Relaxed crystal structures

Cu2MgTiO4 (C2/m), relaxed in r2SCAN+U:
{"group": "C2/m", "cell": {"a": 11.568, "b": 3.03, "c": 5.267, "beta": 99.21}, "sites": [["Ti", "2a", 0, 0, 0], ["Mg", "2d", 0, 0.5, 0.5], ["Cu", "4i", 0.2474, 0, 0.7676], ["O", "4i", 0.0866, 0, 0.7151], ["O", "4i", 0.4098, 0, 0.8162]]}

Na2CuTiO4 (C2/m), relaxed in r2SCAN+U:
{"group": "C2/m", "cell": {"a": 10.578, "b": 2.94, "c": 5.519, "beta": 97.78}, "sites": [["Ti", "2a", 0, 0, 0], ["Cu", "2d", 0, 0.5, 0.5], ["Na", "4i", 0.2442, 0, 0.7375], ["O", "4i", 0.0921, 0, 0.3498], ["O", "4i", 0.3906, 0, 0.084]]}

CuZnTiO4 (Imma), relaxed in r2SCAN+U:
{"group": "Imma", "cell": {"a": 5.863, "b": 5.716, "c": 9.003}, "sites": [["Cu", "4a", 0, 0, 0], ["Ti", "4d", 0.25, 0.25, 0.75], ["Zn", "4e", 0, 0.25, 0.3983], ["O", "8h", 0, 0.9772, 0.2638], ["O", "8i", 0.2282, 0.25, 0.9711]]}

Li2CuTiO4 (C2/m), relaxed in r2SCAN+U:
{"group": "C2/m", "cell": {"a": 9.728, "b": 2.857, "c": 5.62, "beta": 89.45}, "sites": [["Ti", "2a", 0, 0, 0], ["Cu", "2d", 0, 0.5, 0.5], ["Li", "4i", 0.2692, 0, 0.787], ["O", "4i", 0.0923, 0, 0.3176], ["O", "4i", 0.3749, 0, 0.0987]]}

Li2MgTiO4 (C2/m), relaxed in r2SCAN+U:
{"group": "C2/m", "cell": {"a": 9.763, "b": 2.958, "c": 5.106, "beta": 101.13}, "sites": [["Ti", "2a", 0, 0, 0], ["Mg", "2d", 0, 0.5, 0.5], ["Li", "4i", 0.2549, 0, 0.7365], ["O", "4i", 0.1138, 0, 0.3573], ["O", "4i", 0.3878, 0, 0.1131]]}

Na4Cu2TiSnO8 (P-1), relaxed in r2SCAN+U:
{"group": "P-1", "cell": {"a": 5.543, "b": 5.999, "c": 5.547, "alpha": 90, "beta": 97.55, "gamma": 74.31}, "sites": [["Ti", "1a", 0, 0, 0], ["Sn", "1c", 0, 0.5, 0], ["Cu", "2i", -0.0006, 0.2471, 0.4997], ["Na", "2i", 0.4896, 0.8798, 0.7365], ["Na", "2i", 0.4899, 0.3751, 0.737], ["O", "2i", 0.1824, 0.9546, 0.3491], ["O", "2i", 0.1877, 0.453, 0.3595], ["O", "2i", 0.7748, 0.2963, 0.0892], ["O", "2i", 0.7764, 0.816, 0.0893]]}

Na4Cu2MnTiO8 (P-1), relaxed in r2SCAN+U:
{"group": "P-1", "cell": {"a": 5.464, "b": 5.821, "c": 5.486, "alpha": 89.99, "beta": 97.76, "gamma": 74.55}, "sites": [["Ti", "1a", 0, 0, 0], ["Mn", "1c", 0, 0.5, 0], ["Cu", "2i", 0.0004, 0.2503, 0.5001], ["Na", "2i", 0.4892, 0.8763, 0.7376], ["Na", "2i", 0.4872, 0.3795, 0.7414], ["O", "2i", 0.1882, 0.9525, 0.3517], ["O", "2i", 0.177, 0.4561, 0.3396], ["O", "2i", 0.7843, 0.3079, 0.0852], ["O", "2i", 0.7829, 0.8003, 0.0843]]}

Na2CuTiO4 (P-1), relaxed in r2SCAN+U:
{"group": "P-1", "cell": {"a": 6.253, "b": 5.142, "c": 6.429, "alpha": 102.95, "beta": 59.79, "gamma": 86.41}, "sites": [["Ti", "2i", 0.8561, 0.2547, 0.0147], ["Cu", "2i", 0.6263, 0.7535, 0.0053], ["Na", "2i", 0.1269, 0.7353, 0.489], ["Na", "2i", 0.3722, 0.2318, 0.4907], ["O", "2i", 0.0227, 0.4853, 0.1926], ["O", "2i", 0.2716, 0.9648, 0.1834], ["O", "2i", 0.8016, 0.0169, 0.2192], ["O", "2i", 0.546, 0.5022, 0.222]]}

Na2CuTiO4 (P-1), relaxed in r2SCANh:
{"group": "P-1", "cell": {"a": 6.238, "b": 5.117, "c": 6.412, "alpha": 102.75, "beta": 59.72, "gamma": 86.27}, "sites": [["Ti", "2i", 0.8548, 0.2547, 0.0148], ["Cu", "2i", 0.6274, 0.7538, 0.0056], ["Na", "2i", 0.1266, 0.7359, 0.4897], ["Na", "2i", 0.3717, 0.2328, 0.4917], ["O", "2i", 0.0233, 0.4852, 0.1921], ["O", "2i", 0.2725, 0.964, 0.1819], ["O", "2i", 0.8017, 0.0175, 0.2191], ["O", "2i", 0.5464, 0.5028, 0.2217]]}

Na2CuTiO4 (C2/c), relaxed in r2SCAN+U:
{"group": "C2/c", "cell": {"a": 11.44, "b": 5.865, "c": 5.421, "beta": 110.99}, "sites": [["Ti", "4e", 0, 0.1446, 0.25], ["Cu", "4e", 0, 0.624, 0.25], ["Na", "8f", 0.2489, 0.124, 0.7681], ["O", "8f", 0.0951, 0.1198, 0.9903], ["O", "8f", 0.1111, 0.633, 0.9484]]}

Na2CuTiO4 (P-1), relaxed in r2SCAN+U:
{"group": "P-1", "cell": {"a": 6.265, "b": 5.146, "c": 5.578, "alpha": 106.48, "beta": 87.7, "gamma": 86.13}, "sites": [["Ti", "2i", 0.8629, 0.2542, 0.0116], ["Cu", "2i", 0.6288, 0.7537, 0.0058], ["Na", "2i", 0.3765, 0.7468, 0.4929], ["Na", "2i", 0.1279, 0.2471, 0.4972], ["O", "2i", 0.1173, 0.4811, 0.1878], ["O", "2i", 0.3611, 0.9595, 0.1805], ["O", "2i", 0.9074, 0.0154, 0.2178], ["O", "2i", 0.6545, 0.5018, 0.2253]]}
